Relaxed structures from a DFT study of CH2CHCH adsorbed on Al/Co-terminated CoAl(110)

They can include metastable forms and reference structures, such as a clean host or a free molecule. Learned potentials proposed many of the starting structures, and made any amorphous part.

A slab (Al32C3Co32H4), relaxed in rev-vdW-DF2 with the first 32 atoms held:
71
Lattice="9.8332 0 0 -3.2777 9.2708 0 0 0 22.5" pbc="T T F"
Al 0 0 6
Co 2.458 0 6
Al 4.917 0 6
Co 7.375 0 6
Co -0.819 2.318 6
Al 1.639 2.318 6
Co 4.097 2.318 6
Al 6.555 2.318 6
Al -1.639 4.635 6
Co 0.819 4.635 6
Al 3.278 4.635 6
Co 5.736 4.635 6
Co -2.458 6.953 6
Al 0 6.953 6
Co 2.458 6.953 6
Al 4.917 6.953 6
Co 0.819 1.159 8.007
Al 3.278 1.159 8.007
Co 5.736 1.159 8.007
Al 8.194 1.159 8.007
Al 0 3.477 8.007
Co 2.458 3.477 8.007
Al 4.917 3.477 8.007
Co 7.375 3.477 8.007
Co -0.819 5.794 8.007
Al 1.639 5.794 8.007
Co 4.097 5.794 8.007
Al 6.555 5.794 8.007
Al -1.639 8.112 8.007
Co 0.819 8.112 8.007
Al 3.278 8.112 8.007
Co 5.736 8.112 8.007
Al 0.008 0.001 10.024
Co 2.457 0.004 9.99
Co -0.807 2.315 9.995
Al 1.644 2.319 10.025
Co 4.09 2.323 10.007
Al 6.569 2.31 10.004
Co 0.84 4.639 10.034
Al 3.267 4.624 10.037
Co 5.724 4.64 10.004
Al 8.19 4.638 9.994
Co 2.463 6.924 10.039
Al 4.915 6.947 10.031
Al -0.007 6.957 10.007
Co 7.367 6.957 9.991
Al 1.652 9.263 9.993
Co 4.113 9.264 9.989
Co 5.774 1.128 11.922
Co 7.41 3.465 11.923
Co -0.845 5.784 11.911
Co 0.838 8.129 11.91
Co 5.753 8.111 11.948
Co 0.862 1.152 11.962
Co 4.138 5.687 12.036
Al 3.348 1.104 12.081
Al 8.215 1.156 12.132
Co 2.51 3.378 12.129
Al 5.015 3.392 12.075
Al -0.011 3.5 12.058
Al 6.578 5.776 12.121
Al -1.617 8.097 12.128
Al 3.289 8.117 12.083
Al 1.527 5.877 12.23
C 2.835 5.012 13.454
H 3.82 5.542 13.778
C 1.446 3.039 13.93
C 2.7 3.743 14.091
H 0.553 3.651 14.172
H 1.365 2.041 14.377
H 3.501 3.313 14.707

A slab (Al32C3Co32H4), relaxed in rev-vdW-DF2 with the first 32 atoms held:
71
Lattice="9.8332 0 0 -3.2777 9.2708 0 0 0 22.5" pbc="T T F"
Al 0 0 6
Co 2.458 0 6
Al 4.917 0 6
Co 7.375 0 6
Co -0.819 2.318 6
Al 1.639 2.318 6
Co 4.097 2.318 6
Al 6.555 2.318 6
Al -1.639 4.635 6
Co 0.819 4.635 6
Al 3.278 4.635 6
Co 5.736 4.635 6
Co -2.458 6.953 6
Al 0 6.953 6
Co 2.458 6.953 6
Al 4.917 6.953 6
Co 0.819 1.159 8.007
Al 3.278 1.159 8.007
Co 5.736 1.159 8.007
Al 8.194 1.159 8.007
Al 0 3.477 8.007
Co 2.458 3.477 8.007
Al 4.917 3.477 8.007
Co 7.375 3.477 8.007
Co -0.819 5.794 8.007
Al 1.639 5.794 8.007
Co 4.097 5.794 8.007
Al 6.555 5.794 8.007
Al -1.639 8.112 8.007
Co 0.819 8.112 8.007
Al 3.278 8.112 8.007
Co 5.736 8.112 8.007
Co 2.432 0.019 10.03
Al 4.917 0.003 9.997
Al 9.826 0.002 10.046
Co -0.806 2.305 10.019
Co 4.086 2.319 9.993
Al 6.539 2.325 10.006
Al -1.641 4.639 9.982
Co 0.829 4.623 9.99
Al 3.28 4.639 10.012
Co 5.727 4.649 9.987
Al 0.019 6.941 10.011
Co 2.469 6.953 10
Al 4.917 6.961 10.043
Co 7.367 6.964 10.005
Co 4.102 9.257 9.991
Al 1.636 2.313 10.063
Co 5.71 1.145 11.926
Co 7.375 3.526 11.899
Co -0.834 5.734 11.913
Co 0.871 8.137 11.921
Al 8.099 1.2 12.036
Co 2.495 3.508 11.951
Co 4.083 5.781 11.955
Al -1.518 8.02 12.025
Al 3.293 1.17 12.122
Al 0.009 3.477 12.081
Al 4.941 3.47 12.133
Al 1.617 5.808 12.142
Al 6.539 5.81 12.111
Co 5.762 8.211 12.085
Co 0.779 1.125 12.202
Al 3.302 8.119 12.159
C -2.921 8.673 13.551
C -0.094 1.808 14.017
H -2.244 7.887 13.98
C 0.702 0.637 14.186
H 8.65 1.687 14.151
H 0.246 2.717 14.531
H 1.593 0.681 14.826

A slab (Al32C3Co32H4), relaxed in rev-vdW-DF2 with the first 32 atoms held:
71
Lattice="9.8332 0 0 -3.2777 9.2708 0 0 0 22.5" pbc="T T F"
Al 0 0 6
Co 2.458 0 6
Al 4.917 0 6
Co 7.375 0 6
Co -0.819 2.318 6
Al 1.639 2.318 6
Co 4.097 2.318 6
Al 6.555 2.318 6
Al -1.639 4.635 6
Co 0.819 4.635 6
Al 3.278 4.635 6
Co 5.736 4.635 6
Co -2.458 6.953 6
Al 0 6.953 6
Co 2.458 6.953 6
Al 4.917 6.953 6
Co 0.819 1.159 8.007
Al 3.278 1.159 8.007
Co 5.736 1.159 8.007
Al 8.194 1.159 8.007
Al 0 3.477 8.007
Co 2.458 3.477 8.007
Al 4.917 3.477 8.007
Co 7.375 3.477 8.007
Co -0.819 5.794 8.007
Al 1.639 5.794 8.007
Co 4.097 5.794 8.007
Al 6.555 5.794 8.007
Al -1.639 8.112 8.007
Co 0.819 8.112 8.007
Al 3.278 8.112 8.007
Co 5.736 8.112 8.007
Co 2.451 0.009 9.998
Al 4.911 0.007 9.997
Co -0.808 2.316 10
Al 1.637 2.314 10.024
Co 4.09 2.33 10.004
Al 6.571 2.309 10.009
Al -1.631 4.635 10.004
Co 0.833 4.623 9.998
Al 3.279 4.642 10.03
Co 5.718 4.648 10.023
Co 2.469 6.944 10.01
Al 4.91 6.944 10.045
Al -0.014 6.96 10.009
Co 7.363 6.954 9.995
Co 4.104 9.259 9.989
Al 6.554 9.268 10.027
Co 5.729 1.138 11.921
Co 7.414 3.483 11.926
Co -0.837 5.793 11.933
Co 0.811 8.146 11.923
Co 0.817 1.16 11.956
Co 2.48 3.551 12.036
Co 5.722 8.107 11.959
Al 3.281 1.178 12.127
Al 8.185 1.167 12.132
Al 5.011 3.411 12.065
Al 6.589 5.777 12.096
Al 1.56 5.857 12.056
Al -1.636 8.109 12.137
Al 3.244 8.14 12.062
Al 0.018 3.497 12.151
Co 4.103 5.76 12.216
C 3.51 4.133 13.513
C 3.389 5.483 14.047
H 4.284 3.547 14.078
C 4.595 6.23 14.219
H 2.421 5.891 14.373
H 5.494 5.691 14.54
H 4.541 7.255 14.595

A slab (Al32C3Co32H4), relaxed in rev-vdW-DF2 with the first 32 atoms held:
71
Lattice="9.8332 0 0 -3.2777 9.2708 0 0 0 22.5" pbc="T T F"
Al 0 0 6
Co 2.458 0 6
Al 4.917 0 6
Co 7.375 0 6
Co -0.819 2.318 6
Al 1.639 2.318 6
Co 4.097 2.318 6
Al 6.555 2.318 6
Al -1.639 4.635 6
Co 0.819 4.635 6
Al 3.278 4.635 6
Co 5.736 4.635 6
Co -2.458 6.953 6
Al 0 6.953 6
Co 2.458 6.953 6
Al 4.917 6.953 6
Co 0.819 1.159 8.007
Al 3.278 1.159 8.007
Co 5.736 1.159 8.007
Al 8.194 1.159 8.007
Al 0 3.477 8.007
Co 2.458 3.477 8.007
Al 4.917 3.477 8.007
Co 7.375 3.477 8.007
Co -0.819 5.794 8.007
Al 1.639 5.794 8.007
Co 4.097 5.794 8.007
Al 6.555 5.794 8.007
Al -1.639 8.112 8.007
Co 0.819 8.112 8.007
Al 3.278 8.112 8.007
Co 5.736 8.112 8.007
Co 2.453 0 9.992
Al 4.915 0.007 10.027
Co 7.35 0.007 10.024
Co -0.817 2.314 9.996
Al 1.63 2.317 10.021
Co 4.094 2.334 10
Al 6.566 2.31 10.027
Al -1.63 4.644 9.988
Co 0.832 4.62 10.012
Al 3.273 4.629 10.016
Co 5.743 4.646 9.975
Co 2.471 6.946 10.019
Al 4.908 6.946 10.049
Al -0.009 6.952 10.014
Co 7.365 6.96 9.993
Al 6.543 9.267 10.014
Co 0.789 1.139 11.935
Co 7.437 3.538 11.909
Co -0.859 5.781 11.935
Co 0.797 8.114 11.929
Al 3.24 1.191 12.037
Co 5.665 1.172 12.022
Al 5.06 3.502 11.992
Co 4.024 5.68 12.04
Co 5.722 8.132 11.955
Al 8.161 1.183 12.133
Al -0.001 3.474 12.149
Co 2.419 3.51 12.054
Al 1.542 5.827 12.095
Al 6.543 5.827 12.125
Al -1.648 8.101 12.144
Al 3.27 8.1 12.138
C 3.656 4.267 13.425
C 4.559 1.79 13.762
C 3.459 2.885 13.815
H 3.36 4.984 14.207
H 4.178 0.895 14.286
H 5.443 2.112 14.337
H 2.795 2.74 14.679

A slab (Al32C3Co32H4), relaxed in rev-vdW-DF2 with the first 32 atoms held:
71
Lattice="9.8332 0 0 -3.2777 9.2708 0 0 0 22.5" pbc="T T F"
Al 0 0 6
Co 2.458 0 6
Al 4.917 0 6
Co 7.375 0 6
Co -0.819 2.318 6
Al 1.639 2.318 6
Co 4.097 2.318 6
Al 6.555 2.318 6
Al -1.639 4.635 6
Co 0.819 4.635 6
Al 3.278 4.635 6
Co 5.736 4.635 6
Co -2.458 6.953 6
Al 0 6.953 6
Co 2.458 6.953 6
Al 4.917 6.953 6
Co 0.819 1.159 8.007
Al 3.278 1.159 8.007
Co 5.736 1.159 8.007
Al 8.194 1.159 8.007
Al 0 3.477 8.007
Co 2.458 3.477 8.007
Al 4.917 3.477 8.007
Co 7.375 3.477 8.007
Co -0.819 5.794 8.007
Al 1.639 5.794 8.007
Co 4.097 5.794 8.007
Al 6.555 5.794 8.007
Al -1.639 8.112 8.007
Co 0.819 8.112 8.007
Al 3.278 8.112 8.007
Co 5.736 8.112 8.007
Co 2.451 0.009 9.998
Al 4.911 0.007 9.997
Co -0.808 2.316 10
Al 1.638 2.315 10.025
Co 4.09 2.33 10.004
Al 6.571 2.309 10.009
Al -1.63 4.635 10.004
Co 0.833 4.623 9.998
Al 3.279 4.642 10.03
Co 5.718 4.648 10.023
Co 2.469 6.944 10.01
Al 4.911 6.944 10.045
Al -0.014 6.96 10.009
Co 7.363 6.954 9.995
Co 4.105 9.259 9.989
Al 6.554 9.268 10.027
Co 5.729 1.138 11.921
Co 7.415 3.483 11.926
Co -0.836 5.793 11.933
Co 0.811 8.145 11.924
Co 0.817 1.16 11.956
Co 2.481 3.553 12.038
Co 5.722 8.107 11.959
Al 3.282 1.178 12.127
Al 8.185 1.167 12.132
Al 5.012 3.411 12.065
Al 6.59 5.777 12.096
Al 1.561 5.857 12.056
Al -1.636 8.109 12.137
Al 3.244 8.14 12.062
Al 0.018 3.497 12.151
Co 4.106 5.76 12.214
C 3.511 4.133 13.514
C 3.399 5.484 14.048
H 4.286 3.546 14.077
C 4.611 6.222 14.216
H 2.434 5.898 14.377
H 5.507 5.676 14.534
H 4.567 7.248 14.595
